Relaxed structures: Cmcm ScGe(001) on P63mc AlN(10-10)

3 cells of ScGe(001) on 4 of AlN(10-10), with [3-10] along [2-42-3]; the film is strained by +3.2% and −1.2% in the plane and −0.8% along its normal. The learned potential PET-MAD placed the film on the substrate, for up to three pairs of terminations. DFT then relaxed up to 6 Å on each side of the interface, with the rest of the substrate held and the rest of the film rigid, and the same atoms of each slab alone.

The interface (56 Al, 21 Ge, 56 N and 21 Sc atoms), relaxed in r2SCAN+rVV10:
154
Lattice="6.2031 4.9718 0 -6.2031 4.9718 0 0 0 44.8" pbc="T T F"
N -3.103 3.088 7.18
N -0.002 3.088 7.18
N 3.1 3.088 7.18
N -0.002 8.06 7.18
Al -3.104 4.838 7.377
Al -0.003 4.838 7.377
Al 3.099 4.838 7.377
Al -0.003 9.81 7.377
Al -1.552 2.504 7.947
Al 1.55 2.504 7.947
Al -1.552 7.476 7.947
Al 1.55 7.476 7.947
N -4.655 5.576 8.009
N -1.553 5.576 8.009
N 1.548 5.576 8.009
N 4.65 5.576 8.009
N -1.552 3.065 9.82
N 1.55 3.065 9.82
N -1.552 8.037 9.82
N 1.55 8.037 9.82
Al -4.654 4.949 9.856
Al -1.552 4.949 9.856
Al 1.55 4.949 9.856
Al 4.651 4.949 9.856
N -0.002 0.586 10.706
Al -3.103 2.49 10.702
Al -0.001 2.49 10.702
Al 3.1 2.489 10.702
N -3.103 5.558 10.706
N -0.002 5.558 10.706
N 3.1 5.558 10.706
Al -0.001 7.461 10.702
N -3.102 3.066 12.501
N 0 3.066 12.501
N 3.102 3.066 12.501
Al -3.102 4.963 12.501
Al 0 4.963 12.501
Al 3.102 4.963 12.501
N 0 8.038 12.501
Al 0 9.935 12.501
Al -1.551 2.478 13.396
Al 1.551 2.478 13.396
N -4.652 5.552 13.396
N -1.551 5.552 13.396
N 1.551 5.552 13.396
N 4.652 5.552 13.396
Al -1.551 7.449 13.396
Al 1.551 7.449 13.396
N -1.551 3.066 15.186
N 1.551 3.066 15.186
Al -4.652 4.963 15.186
Al -1.551 4.963 15.186
Al 1.551 4.963 15.186
Al 4.652 4.963 15.186
N -1.551 8.038 15.186
N 1.551 8.038 15.186
N 0 0.58 16.082
Al 0 2.478 16.082
N -3.102 5.552 16.082
N 0 5.552 16.082
N 3.102 5.552 16.082
Al -3.102 7.449 16.082
Al 0 7.449 16.082
Al 3.102 7.449 16.082
N -3.102 3.066 17.873
N 0 3.066 17.873
N 3.102 3.066 17.873
Al -3.102 4.963 17.873
Al 0 4.963 17.873
Al 3.102 4.963 17.873
N 0 8.038 17.873
Al 0 9.935 17.873
Al -1.551 2.478 18.768
Al 1.551 2.478 18.768
N -4.652 5.552 18.768
N -1.551 5.552 18.768
N 1.551 5.552 18.768
N 4.652 5.552 18.768
Al -1.551 7.449 18.768
Al 1.551 7.449 18.768
Al 1.56 4.96 20.55
N -1.557 8.048 20.546
N 1.556 8.049 20.546
N -1.554 3.061 20.57
N 1.553 3.061 20.57
Al -4.651 4.974 20.579
Al -1.561 4.96 20.55
Al 4.65 4.974 20.579
N 0 5.561 21.403
Al 0 7.464 21.415
N 0 0.583 21.489
Al 0 2.465 21.458
N -3.088 5.553 21.48
N 3.088 5.553 21.48
Al -3.086 7.45 21.457
Al 3.085 7.45 21.457
Al 0 4.984 23.164
N 0 8.063 23.177
N -3.136 3.075 23.254
N -0.001 3.074 23.268
N 3.134 3.075 23.255
Al -3.05 4.977 23.3
Al 3.048 4.978 23.299
Al 6.202 4.972 23.32
Al -1.58 2.473 24.117
Al 1.578 2.472 24.117
Al -1.497 7.437 24.131
Al 1.496 7.438 24.132
N -4.614 5.557 24.178
N -1.468 5.568 24.178
N 1.467 5.568 24.179
N 4.612 5.557 24.178
Sc -0.005 5.14 25.932
Sc -4.216 5.143 26.228
Sc 4.202 5.143 26.226
Ge -0.007 7.946 26.319
Ge -2.112 2.949 26.473
Ge 2.096 2.949 26.475
Ge -2.034 4.714 28.167
Ge 2.021 4.714 28.167
Sc -2.059 7.41 28.25
Sc 2.044 7.41 28.249
Ge -0.008 9.657 28.176
Sc -0.008 2.445 28.256
Ge -2.08 2.904 30.104
Ge 2.063 2.904 30.104
Sc -4.142 5.116 30.108
Sc -0.007 5.123 30.118
Sc 4.127 5.117 30.108
Ge -0.008 7.847 30.117
Sc -0.009 2.438 31.964
Ge -2.074 4.68 31.965
Ge 2.061 4.68 31.965
Sc -2.076 7.41 31.964
Sc 2.059 7.41 31.964
Ge -0.007 9.652 31.965
Ge -2.075 2.905 33.817
Ge 2.06 2.905 33.817
Sc -4.14 5.151 33.806
Sc -0.004 5.151 33.806
Sc 4.131 5.151 33.806
Ge -0.007 7.877 33.817
Sc -0.006 2.498 35.723
Ge -2.073 4.705 35.688
Ge 2.063 4.705 35.688
Sc -2.074 7.47 35.723
Sc 2.061 7.47 35.723
Ge -0.005 9.676 35.688
Sc -4.138 5.141 37.487
Sc -0.003 5.141 37.487
Sc 4.133 5.141 37.487
Ge -2.069 3.162 37.676
Ge 2.066 3.162 37.676
Ge -0.002 8.134 37.676

The strained slab of Cmcm ScGe(001) alone (21 Ge and 21 Sc atoms), relaxed in r2SCAN+rVV10:
42
Lattice="6.2031 4.9718 0 -6.2031 4.9718 0 0 0 25.6" pbc="T T F"
Ge -2.083 3.181 7.051
Ge 2.052 3.182 7.051
Ge -0.015 8.153 7.051
Sc -4.151 5.149 7.253
Sc -0.016 5.149 7.253
Sc 4.119 5.15 7.254
Sc -0.016 2.49 9.029
Sc -2.084 7.462 9.029
Sc 2.051 7.462 9.03
Ge -2.084 4.693 9.052
Ge 2.052 4.693 9.053
Ge -0.016 9.664 9.053
Ge -2.085 2.911 10.933
Ge 2.051 2.91 10.933
Sc -4.152 5.154 10.941
Sc -0.016 5.155 10.941
Sc 4.119 5.155 10.941
Ge -0.017 7.883 10.933
Sc -0.018 2.461 12.799
Ge -2.084 4.702 12.799
Ge 2.052 4.702 12.799
Sc -2.086 7.432 12.799
Sc 2.049 7.432 12.799
Ge -0.016 9.674 12.799
Sc -4.149 5.173 14.64
Sc -0.014 5.173 14.64
Sc 4.122 5.173 14.64
Ge -2.084 2.927 14.651
Ge 2.051 2.927 14.651
Ge -0.017 7.899 14.651
Ge -2.082 4.727 16.522
Ge 2.053 4.727 16.522
Ge -0.014 9.699 16.522
Sc -0.016 2.52 16.557
Sc -2.083 7.492 16.557
Sc 2.052 7.492 16.557
Sc -4.148 5.163 18.321
Sc -0.012 5.163 18.321
Sc 4.123 5.163 18.321
Ge -2.079 3.185 18.51
Ge 2.057 3.185 18.51
Ge -0.011 8.156 18.51
